Relaxed crystal structures

CoNi3Si2 (Pmn21), relaxed in r2SCAN:
{"group": "Pmn2_1", "cell": {"a": 3.681, "b": 4.9, "c": 7.026}, "sites": [["Co", "2a", 0, 0.9172, 0.561], ["Ni", "2a", 0, 0.4213, 0.937], ["Ni", "2a", 0, 0.7942, 0.2074], ["Ni", "2a", 0, 0.2954, 0.2913], ["Si", "2a", 0, 0.4568, 0.6111], ["Si", "2a", 0, 0.9615, 0.8864]]}

CoNi5Si3 (Amm2), relaxed in r2SCAN:
{"group": "Amm2", "cell": {"a": 2.705, "b": 11.097, "c": 6.404}, "sites": [["Co", "2a", 0, 0, 0.265], ["Ni", "4d", 0, 0.1442, 0.8332], ["Ni", "2b", 0.5, 0, 0.6044], ["Ni", "4e", 0.5, 0.3116, 0.6643], ["Si", "4d", 0, 0.3338, -0.0233], ["Si", "2b", 0.5, 0, -0.0219]]}

WCoNi2 (Pmmn), relaxed in r2SCAN:
{"group": "Pmmn", "origin": 2, "cell": {"a": 4.999, "b": 4.141, "c": 4.48}, "sites": [["W", "2a", 0.25, 0.25, 0.6485], ["Co", "2b", 0.25, 0.75, 0.3273], ["Ni", "4f", 0.0014, 0.25, 0.1539]]}

CoNi3Si2 (P21/m), relaxed in r2SCAN:
{"group": "P2_1/m", "cell": {"a": 4.904, "b": 3.68, "c": 7.015, "beta": 89.48}, "sites": [["Co", "2e", 0.1683, 0.25, 0.5622], ["Ni", "2e", 0.6708, 0.25, 0.9375], ["Ni", "2e", 0.044, 0.25, 0.2055], ["Ni", "2e", 0.5433, 0.25, 0.2899], ["Si", "2e", 0.7088, 0.25, 0.6073], ["Si", "2e", 0.2122, 0.25, 0.8833]]}

CoNi3Ge2 (P21/m), relaxed in r2SCAN:
{"group": "P2_1/m", "cell": {"a": 5.044, "b": 3.787, "c": 7.202, "beta": 89.51}, "sites": [["Co", "2e", 0.1716, 0.25, 0.5635], ["Ni", "2e", 0.6732, 0.25, 0.9366], ["Ni", "2e", 0.0447, 0.25, 0.2103], ["Ni", "2e", 0.5422, 0.25, 0.2852], ["Ge", "2e", 0.7092, 0.25, 0.6065], ["Ge", "2e", 0.2106, 0.25, 0.8873]]}

CoNi5Si4 (P21/m), relaxed in r2SCAN:
{"group": "P2_1/m", "cell": {"a": 6.445, "b": 4.793, "c": 7.454, "beta": 89.64}, "sites": [["Co", "2e", 0.9115, 0.25, 0.1247], ["Ni", "2e", 0.4151, 0.25, 0.3725], ["Ni", "4f", 0.2545, -0.0002, 0.1236], ["Ni", "4f", 0.7559, -0.0006, 0.3819], ["Si", "2e", 0.5649, 0.25, 0.0961], ["Si", "2e", 0.0662, 0.25, 0.3956], ["Si", "2e", 0.0936, 0.25, 0.8613], ["Si", "2e", 0.5935, 0.25, 0.6375]]}

CoNi3B2 (Fmm2), relaxed in r2SCAN:
{"group": "Fmm2", "cell": {"a": 4.181, "b": 7.05, "c": 6.965}, "sites": [["Co", "4a", 0, 0, 0.168], ["Ni", "4a", 0, 0, 0.8314], ["Ni", "8c", 0, 0.168, 0.497], ["B", "8b", 0.25, 0.25, 0.2465]]}

CoNi5Si3 (P21/m), relaxed in r2SCAN:
{"group": "P2_1/m", "cell": {"a": 14.753, "b": 3.682, "c": 7.014, "beta": 89.7}, "sites": [["Ni", "2e", 0.0546, 0.25, 0.5604], ["Co", "2e", 0.3907, 0.25, 0.5612], ["Co", "2e", 0.7231, 0.25, 0.5635], ["Ni", "2e", 0.2233, 0.25, 0.9365], ["Ni", "2e", 0.5575, 0.25, 0.9378], ["Ni", "2e", 0.89, 0.25, 0.9394], ["Ni", "2e", 0.0147, 0.25, 0.2053], ["Ni", "2e", 0.3479, 0.25, 0.2053], ["Ni", "2e", 0.6813, 0.25, 0.206], ["Ni", "2e", 0.1814, 0.25, 0.2889], ["Ni", "2e", 0.5141, 0.25, 0.2891], ["Ni", "2e", 0.8479, 0.25, 0.2948], ["Si", "2e", 0.2394, 0.25, 0.6082], ["Si", "2e", 0.5692, 0.25, 0.6076], ["Si", "2e", 0.8997, 0.25, 0.6119], ["Si", "2e", 0.0706, 0.25, 0.8846], ["Si", "2e", 0.4047, 0.25, 0.8826], ["Si", "2e", 0.7365, 0.25, 0.885]]}
